Relaxed point defects in ZnIn2SnP4 (I-42m)

Each is one defect in a periodic cell, named by the atoms that it adds and removes. Nearby atoms may have rearranged, and its site needn't be the most stable one. Unless it was free, the lattice is the bulk crystal's, which may come from another functional.

S in place of one P atom (In12P23SSn6Zn6, charge -1), loosely relaxed in r2SCAN:
48
Lattice="2.8881 -8.6642 -5.7944 2.8881 8.6642 -5.7944 8.6642 -2.8881 5.7944" pbc="T T T"
S 6.561 0.772 -9.677
In 5.773 -2.86 -8.726
In 8.66 -0.092 -8.63
In 5.702 2.873 -8.637
P 4.331 -4.232 -7.209
P 7.29 -1.578 -7.114
P 4.209 1.505 -7.104
Zn 2.954 -2.868 -5.854
Zn 8.744 -2.895 -5.78
Sn 5.796 0.001 -5.819
Sn 5.668 -5.856 -5.634
P 12.97 -4.341 -4.475
P 7.354 -4.231 -4.462
P 7.299 1.519 -4.46
P 4.27 4.293 -4.458
P 4.295 -1.481 -4.425
P 10.099 -1.47 -4.437
In 5.854 -2.88 -2.969
In 8.679 -5.724 -2.947
In 11.585 -2.882 -2.917
In 8.676 0.012 -2.938
In 2.955 0.058 -2.902
In 5.771 2.899 -2.941
P 10.182 -10.133 -1.415
P 7.178 -7.15 -1.437
P 4.415 -4.38 -1.448
P 10.181 -4.373 -1.389
P 1.414 -1.366 -1.421
P 7.177 -1.368 -1.401
P 10.166 1.4 -1.416
P 4.408 1.46 -1.404
P 7.181 4.397 -1.431
Zn 5.786 -5.771 -0.051
Sn 2.883 -2.901 -0.051
Zn 5.743 0.023 -0.079
Zn 11.43 5.658 -0.097
Sn 8.683 -8.643 -0.033
Sn 8.687 -2.86 -0.03
Zn 11.496 0.013 0.02
Sn 8.599 2.838 -0.039
P 10.22 -7.162 1.335
P 7.18 -4.379 1.332
P 4.365 -1.375 1.327
P 10.144 -1.375 1.401
P 7.12 1.353 1.353
In 8.691 -5.767 2.856
In 5.794 -2.868 2.855
In 8.692 0.082 2.901

S in place of one P atom (In12P23SSn6Zn6, charge -3), loosely relaxed in r2SCAN:
48
Lattice="2.8881 -8.6642 -5.7944 2.8881 8.6642 -5.7944 8.6642 -2.8881 5.7944" pbc="T T T"
S 6.454 0.741 -9.665
In 5.777 -2.898 -8.657
In 8.629 -0.018 -8.702
In 5.737 2.888 -8.615
P 4.311 -4.268 -7.132
P 7.315 -1.533 -7.12
P 4.217 1.522 -7.079
Zn 2.939 -2.875 -5.783
Zn 8.809 -2.818 -5.785
Sn 5.801 0.007 -5.791
Zn 8.668 2.877 -5.783
Sn 5.703 -5.871 -5.544
P 7.415 -4.173 -4.513
P 12.938 -4.393 -4.415
P 4.303 -1.471 -4.378
P 10.158 -1.419 -4.431
P 7.292 1.517 -4.406
P 4.271 4.304 -4.407
In 5.879 -2.923 -2.967
In 8.629 -5.703 -2.937
In 11.573 -2.863 -2.896
In 8.698 -0.013 -2.919
In 2.909 0.063 -2.87
In 5.743 2.905 -2.897
P 7.033 -7.037 -1.499
P 4.546 -4.493 -1.475
P 10.244 -10.225 -1.39
P 10.181 -4.39 -1.365
P 7.173 -1.384 -1.379
P 1.333 -1.265 -1.382
P 4.402 1.428 -1.36
P 10.166 1.396 -1.384
P 7.195 4.392 -1.409
Sn 2.89 -2.92 -0.16
Sn 8.728 -8.548 -0.138
Zn 11.364 5.609 -0.056
Sn 8.675 -2.886 -0.002
Zn 5.723 -0.024 -0.026
Sn 8.573 2.801 0.004
Zn 11.517 0.034 0.059
P 7.171 -4.398 1.368
P 4.349 -1.394 1.369
P 10.149 -1.364 1.393
P 7.097 1.321 1.419
P 10.248 -7.109 1.455
In 8.7 -5.735 2.919
In 5.801 -2.859 2.874
In 8.692 0.025 2.953

S in place of one P atom (In12P23SSn6Zn6, charge -2, atomic moments summing to 0.5 μB), loosely relaxed in r2SCAN:
48
Lattice="2.8881 -8.6642 -5.7944 2.8881 8.6642 -5.7944 8.6642 -2.8881 5.7944" pbc="T T T"
S 6.499 0.737 -9.665
In 5.774 -2.879 -8.699
In 8.648 -0.057 -8.662
In 5.722 2.879 -8.642
P 4.315 -4.251 -7.184
P 7.302 -1.561 -7.119
P 4.212 1.513 -7.103
Zn 2.936 -2.874 -5.837
Zn 8.765 -2.872 -5.787
Sn 5.795 0.003 -5.812
Sn 5.675 -5.867 -5.605
P 12.962 -4.361 -4.457
P 7.373 -4.215 -4.49
P 4.293 -1.482 -4.416
P 10.116 -1.46 -4.432
P 7.294 1.519 -4.442
P 4.264 4.294 -4.44
In 5.857 -2.906 -2.976
In 8.652 -5.724 -2.95
In 11.58 -2.878 -2.912
In 8.679 -0.002 -2.935
In 2.928 0.053 -2.9
In 5.754 2.899 -2.928
P 7.116 -7.103 -1.46
P 4.465 -4.43 -1.463
P 10.21 -10.171 -1.41
P 10.175 -4.385 -1.39
P 7.166 -1.378 -1.401
P 1.374 -1.323 -1.413
P 4.397 1.44 -1.395
P 10.162 1.396 -1.411
P 7.184 4.391 -1.427
Sn 8.692 -8.613 -0.076
Sn 2.884 -2.906 -0.095
Zn 5.726 -0.003 -0.068
Zn 11.408 5.646 -0.098
Zn 5.779 -5.778 -0.04
Sn 8.677 -2.873 -0.027
Zn 11.503 0.019 0.024
Sn 8.588 2.821 -0.023
P 7.173 -4.387 1.341
P 4.361 -1.379 1.349
P 10.227 -7.141 1.377
P 10.144 -1.372 1.385
P 7.105 1.334 1.37
In 8.69 -5.756 2.875
In 5.796 -2.867 2.862
In 8.689 0.054 2.911

S in place of one P atom (In12P23SSn6Zn6, atomic moments summing to 0.6 μB), relaxed in r2SCAN:
48
Lattice="2.8881 -8.6642 -5.7944 2.8881 8.6642 -5.7944 8.6642 -2.8881 5.7944" pbc="T T T"
In 5.759 -2.895 -8.737
In 8.672 -0.095 -8.627
In 5.687 2.89 -8.625
P 4.278 -4.242 -7.209
P 7.244 -1.549 -7.16
P 4.232 1.464 -7.15
Sn 5.776 -5.77 -5.779
Zn 2.91 -2.877 -5.827
Zn 8.694 -2.892 -5.81
Sn 5.772 -0.015 -5.795
P 7.292 1.491 -4.45
P 12.998 -4.302 -4.437
P 7.329 -4.229 -4.417
P 4.271 -1.505 -4.418
P 10.06 -1.489 -4.435
P 4.273 4.27 -4.447
S 4.1 -7.456 -4.251
In 8.671 -5.762 -2.927
In 5.799 -2.884 -2.925
In 11.528 -2.904 -2.914
In 2.91 0.025 -2.906
In 8.659 -0.005 -2.914
In 5.789 2.885 -2.941
P 10.169 -10.148 -1.396
P 7.165 -7.164 -1.412
P 4.4 -4.399 -1.408
P 10.156 -4.395 -1.377
P 1.397 -1.378 -1.394
P 7.161 -1.386 -1.386
P 4.42 1.406 -1.419
P 10.16 1.389 -1.401
P 7.166 4.389 -1.411
Sn 8.666 -8.657 -0.014
Zn 5.784 -5.786 -0.023
Sn 2.883 -2.902 -0.029
Sn 8.666 -2.881 -0.016
Zn 5.766 0.01 -0.044
Zn 11.522 -0.001 -0.006
Sn 8.632 2.864 -0.031
Zn 11.454 5.685 -0.048
P 4.374 -1.38 1.346
P 10.188 -7.164 1.356
P 7.166 -4.389 1.358
P 10.154 -1.385 1.38
P 7.142 1.372 1.356
In 8.67 -5.773 2.879
In 5.781 -2.882 2.877
In 8.672 0.032 2.883

S in place of one P atom (In24P47SSn12Zn12, charge +1), relaxed in r2SCAN:
96
Lattice="-8.6642 -8.6642 -5.7944 8.6642 -8.6642 -5.7944 5.7762 -5.7762 11.5889" pbc="T T T"
S 1.435 -15.894 -10.206
In -0.056 -14.391 -8.636
P 1.516 -13.053 -7.175
Zn 2.888 -14.439 -5.782
Sn -0.004 -11.552 -5.788
Sn 5.774 -11.555 -5.799
Zn -2.874 -8.668 -5.793
Zn 2.884 -8.666 -5.797
P 4.27 -18.827 -4.42
P 1.501 -15.824 -4.41
P -1.508 -13.054 -4.421
P 4.278 -13.05 -4.415
P 1.503 -10.057 -4.421
P 7.273 -10.058 -4.401
P -4.282 -10.05 -4.433
P -1.494 -7.28 -4.42
P 4.265 -7.278 -4.415
In 2.887 -17.329 -2.892
In -0.009 -14.438 -2.894
In 5.774 -14.443 -2.896
In -2.89 -11.556 -2.895
In 2.883 -11.556 -2.896
In 8.658 -11.575 -2.899
In 0.002 -8.672 -2.9
In 5.752 -8.674 -2.901
In -2.865 -5.784 -2.898
In 2.878 -5.778 -2.894
In -5.726 -8.721 -2.843
P 4.394 -21.707 -1.373
P 4.386 -15.94 -1.378
P 1.385 -12.944 -1.379
P 7.16 -12.945 -1.374
P -1.39 -10.168 -1.381
P 4.383 -10.172 -1.376
P 10.144 -10.169 -1.378
P 1.385 -7.173 -1.38
P 7.16 -7.19 -1.381
P -4.391 -7.147 -1.38
P -1.383 -4.387 -1.376
P 4.389 -4.394 -1.381
Zn 5.774 -17.312 0.006
Sn 2.887 -14.439 0.002
Sn 8.67 -14.437 0.001
Zn 0.001 -11.555 -0.004
Zn 5.776 -11.552 0
Sn -2.887 -8.671 0.002
Sn 2.885 -8.668 0.002
Sn 8.666 -8.665 0.023
Zn 0.002 -5.786 -0.006
Zn 5.777 -5.782 -0.004
Sn 2.883 -2.908 0.002
P 4.392 -18.723 1.363
P 1.391 -15.947 1.375
P 7.162 -15.931 1.378
P -1.389 -12.943 1.368
P 4.388 -12.939 1.378
P 10.168 -12.934 1.379
P 1.381 -10.167 1.379
P 7.161 -10.167 1.381
P -1.393 -7.165 1.375
P 4.392 -7.17 1.372
P 1.383 -4.401 1.378
In 2.886 -17.329 2.899
In 8.658 -17.305 2.897
In -0.007 -14.447 2.878
In 5.774 -14.433 2.901
In 11.555 -14.439 2.895
In -2.892 -11.561 2.876
In 8.661 -11.555 2.899
In 2.893 -11.545 2.89
In 0.004 -8.657 2.891
In 5.773 -8.666 2.9
In 2.892 -5.785 2.893
P -1.489 -15.828 4.42
P 4.277 -15.832 4.413
P 10.056 -15.822 4.417
P 1.5 -13.071 4.413
P 7.276 -13.052 4.418
P -1.522 -10.051 4.414
P 4.273 -10.055 4.419
P 10.049 -10.053 4.416
P 1.5 -7.279 4.417
P 7.274 -7.28 4.416
P 4.271 -4.28 4.411
Sn 0.063 -11.488 5.732
Sn 11.536 -11.56 5.795
Sn 5.78 -11.549 5.797
Zn 2.891 -8.663 5.79
Zn 8.662 -8.666 5.794
Sn 5.772 -5.781 5.789
Zn 2.891 -2.892 5.791
P 1.505 -10.048 7.193
P 7.277 -10.047 7.176
P 4.271 -7.277 7.173
In 5.772 -8.662 8.689
Zn 5.72 -5.84 11.54

S in place of one P atom (In12P23SSn6Zn6, charge +1), relaxed in HSE06:
48
Lattice="2.8881 -8.6642 -5.7944 2.8881 8.6642 -5.7944 8.6642 -2.8881 5.7944" pbc="T T T"
In 5.767 -2.912 -8.712
In 8.7 -0.066 -8.656
In 5.714 2.93 -8.653
P 4.258 -4.307 -7.191
P 7.23 -1.498 -7.189
P 4.276 1.457 -7.2
Sn 5.833 -5.717 -5.86
Zn 8.66 -2.895 -5.821
Sn 5.767 -0.001 -5.79
Sn 11.533 -0.013 -5.797
Zn 8.653 2.876 -5.797
Sn 5.763 5.758 -5.794
S 4.325 -7.226 -4.42
P 7.266 -4.283 -4.4
P 13.034 -4.297 -4.404
P 4.273 -1.496 -4.424
P 10.04 -1.5 -4.424
P 7.262 1.481 -4.414
P 4.272 4.264 -4.424
In 8.671 -5.788 -2.907
In 5.762 -2.876 -2.909
In 11.523 -2.903 -2.918
In 2.873 -0.007 -2.922
In 8.658 -0.007 -2.903
In 5.773 2.881 -2.912
In 11.539 2.885 -2.911
In 8.66 5.763 -2.904
P 10.146 -10.146 -1.391
P 7.166 -7.176 -1.397
P 4.381 -4.381 -1.393
P 10.139 -4.383 -1.389
P 1.405 -1.411 -1.392
P 7.167 -1.408 -1.395
P 4.366 1.379 -1.391
P 10.147 1.397 -1.396
P 7.167 4.365 -1.395
Zn 11.494 5.713 -0.063
Zn 11.548 -5.769 -0.017
Sn 8.653 -2.894 -0.01
Zn 5.787 -0.004 -0.012
Zn 11.546 -0.008 -0.03
Sn 8.661 2.883 -0.016
P 10.152 -7.178 1.359
P 7.163 -4.385 1.37
P 4.376 -1.403 1.362
P 10.155 -1.406 1.362
P 7.168 1.396 1.37
In 8.655 -0.019 2.86

S in place of one P atom (In12P23SSn6Zn6, atomic moments summing to 0.6 μB), relaxed in HSE06:
48
Lattice="2.8881 -8.6642 -5.7944 2.8881 8.6642 -5.7944 8.6642 -2.8881 5.7944" pbc="T T T"
In 5.765 -2.891 -8.735
In 8.658 -0.095 -8.63
In 5.689 2.878 -8.622
P 4.288 -4.259 -7.222
P 7.232 -1.537 -7.151
P 4.237 1.444 -7.153
Sn 5.776 -5.768 -5.787
Zn 2.914 -2.879 -5.831
Zn 8.699 -2.898 -5.812
Sn 5.775 -0.008 -5.783
P 13.001 -4.308 -4.433
P 7.321 -4.246 -4.42
P 4.277 -1.495 -4.412
P 10.064 -1.478 -4.429
P 7.293 1.487 -4.443
P 4.274 4.279 -4.444
S 4.103 -7.45 -4.239
In 8.67 -5.76 -2.925
In 5.801 -2.887 -2.933
In 11.527 -2.905 -2.921
In 2.912 0.026 -2.905
In 8.66 -0.004 -2.91
In 5.785 2.885 -2.949
P 10.16 -10.127 -1.397
P 7.178 -7.187 -1.422
P 4.379 -4.376 -1.416
P 10.145 -4.379 -1.378
P 1.41 -1.392 -1.401
P 7.171 -1.404 -1.392
P 4.413 1.419 -1.423
P 10.148 1.41 -1.405
P 7.178 4.37 -1.425
Zn 11.462 5.693 -0.05
Sn 8.669 -8.656 -0.001
Zn 5.78 -5.786 -0.04
Sn 2.881 -2.896 -0.015
Sn 8.661 -2.882 -0.007
Zn 5.767 0.009 -0.044
Zn 11.519 -0.003 -0.011
Sn 8.633 2.871 -0.02
P 10.188 -7.176 1.368
P 7.163 -4.384 1.358
P 4.369 -1.389 1.36
P 10.149 -1.4 1.383
P 7.147 1.385 1.362
In 8.669 -5.769 2.872
In 5.787 -2.879 2.879
In 8.672 0.028 2.875

S in place of one P atom (In12P23SSn6Zn6, charge -1), relaxed in HSE06:
48
Lattice="2.8881 -8.6642 -5.7944 2.8881 8.6642 -5.7944 8.6642 -2.8881 5.7944" pbc="T T T"
S 6.574 0.79 -9.667
In 5.77 -2.855 -8.73
In 8.657 -0.092 -8.629
In 5.699 2.873 -8.631
P 4.356 -4.249 -7.212
P 7.278 -1.569 -7.119
P 4.22 1.489 -7.109
Zn 2.958 -2.874 -5.862
Zn 8.738 -2.899 -5.778
Sn 5.791 -0.006 -5.816
Sn 5.644 -5.884 -5.617
P 7.336 -4.252 -4.472
P 12.97 -4.335 -4.474
P 7.291 1.501 -4.46
P 4.282 4.307 -4.45
P 4.302 -1.48 -4.418
P 10.107 -1.461 -4.429
In 8.674 -5.724 -2.953
In 5.856 -2.888 -2.974
In 11.581 -2.886 -2.916
In 8.672 0.009 -2.934
In 2.96 0.062 -2.903
In 5.777 2.894 -2.949
P 4.406 -4.366 -1.451
P 10.172 -10.113 -1.423
P 7.193 -7.163 -1.444
P 10.166 -4.367 -1.394
P 1.428 -1.372 -1.429
P 7.184 -1.386 -1.405
P 10.155 1.413 -1.417
P 4.395 1.485 -1.41
P 7.19 4.383 -1.439
Zn 5.787 -5.777 -0.054
Zn 5.742 0.033 -0.087
Zn 11.443 5.677 -0.094
Sn 8.683 -8.64 -0.026
Sn 2.885 -2.898 -0.05
Sn 8.684 -2.863 -0.026
Zn 11.501 0.013 0.02
Sn 8.604 2.846 -0.035
P 10.211 -7.168 1.344
P 7.185 -4.371 1.34
P 4.358 -1.38 1.331
P 10.136 -1.386 1.404
P 7.131 1.366 1.355
In 8.69 -5.766 2.859
In 5.792 -2.864 2.857
In 8.698 0.086 2.898

S in place of one P atom (In12P23SSn6Zn6, charge -3), relaxed in HSE06:
48
Lattice="2.8881 -8.6642 -5.7944 2.8881 8.6642 -5.7944 8.6642 -2.8881 5.7944" pbc="T T T"
S 6.464 0.758 -9.659
In 5.776 -2.898 -8.66
In 8.621 -0.017 -8.7
In 5.735 2.886 -8.61
P 4.339 -4.292 -7.134
P 7.299 -1.524 -7.124
P 4.233 1.502 -7.081
Zn 2.943 -2.887 -5.787
Zn 8.811 -2.811 -5.783
Sn 5.796 -0.003 -5.783
Zn 8.671 2.872 -5.778
Zn 2.862 2.926 -5.741
Sn 5.682 -5.898 -5.516
P 7.399 -4.186 -4.534
P 12.936 -4.392 -4.405
P 4.31 -1.472 -4.367
P 10.177 -1.403 -4.424
P 7.282 1.497 -4.398
P 4.291 4.327 -4.414
In 5.882 -2.94 -2.971
In 8.616 -5.696 -2.948
In 11.567 -2.865 -2.89
In 8.699 -0.019 -2.913
In 2.913 0.068 -2.866
In 5.746 2.905 -2.906
P 7.028 -7.032 -1.516
P 4.547 -4.498 -1.478
P 10.242 -10.214 -1.402
P 10.163 -4.387 -1.369
P 7.178 -1.403 -1.382
P 1.338 -1.263 -1.384
P 10.147 1.416 -1.383
P 4.389 1.457 -1.364
P 7.204 4.378 -1.416
Sn 8.727 -8.538 -0.151
Sn 2.9 -2.913 -0.178
Sn 8.672 -2.889 0.002
Zn 5.718 -0.016 -0.027
Sn 8.572 2.812 0.015
Zn 11.365 5.623 -0.049
P 7.178 -4.394 1.378
P 4.335 -1.403 1.376
P 10.146 -1.375 1.39
P 7.105 1.335 1.423
P 10.235 -7.122 1.461
In 8.707 -5.733 2.924
In 5.802 -2.855 2.875
In 8.7 0.026 2.948

S in place of one P atom (In12P23SSn6Zn6, charge -2, atomic moments summing to 0.5 μB), relaxed in HSE06:
48
Lattice="2.8881 -8.6642 -5.7944 2.8881 8.6642 -5.7944 8.6642 -2.8881 5.7944" pbc="T T T"
S 6.513 0.755 -9.666
In 5.77 -2.873 -8.705
In 8.641 -0.056 -8.662
In 5.72 2.873 -8.64
P 4.343 -4.27 -7.187
P 7.286 -1.55 -7.126
P 4.227 1.495 -7.107
Zn 2.943 -2.884 -5.84
Zn 8.766 -2.865 -5.788
Sn 5.79 -0.006 -5.807
Sn 5.652 -5.893 -5.579
P 12.957 -4.359 -4.455
P 7.359 -4.227 -4.51
P 4.3 -1.481 -4.404
P 10.129 -1.445 -4.424
P 7.285 1.5 -4.441
P 4.281 4.312 -4.436
In 8.64 -5.717 -2.958
In 5.86 -2.92 -2.98
In 11.577 -2.882 -2.909
In 8.677 -0.004 -2.93
In 2.933 0.06 -2.895
In 5.76 2.896 -2.934
P 7.126 -7.113 -1.47
P 4.455 -4.423 -1.466
P 10.204 -10.156 -1.418
P 10.159 -4.38 -1.392
P 7.173 -1.398 -1.403
P 1.383 -1.327 -1.419
P 10.148 1.412 -1.409
P 4.385 1.468 -1.395
P 7.194 4.378 -1.435
Sn 8.694 -8.61 -0.077
Sn 2.889 -2.899 -0.1
Zn 5.725 0.006 -0.068
Zn 11.412 5.656 -0.096
Zn 5.778 -5.785 -0.046
Sn 8.673 -2.878 -0.022
Zn 11.513 0.022 0.024
Sn 8.588 2.829 -0.016
P 7.173 -4.385 1.347
P 10.215 -7.153 1.385
P 4.352 -1.387 1.356
P 10.139 -1.383 1.386
P 7.114 1.35 1.378
In 8.69 -5.754 2.876
In 5.797 -2.863 2.862
In 8.697 0.056 2.909
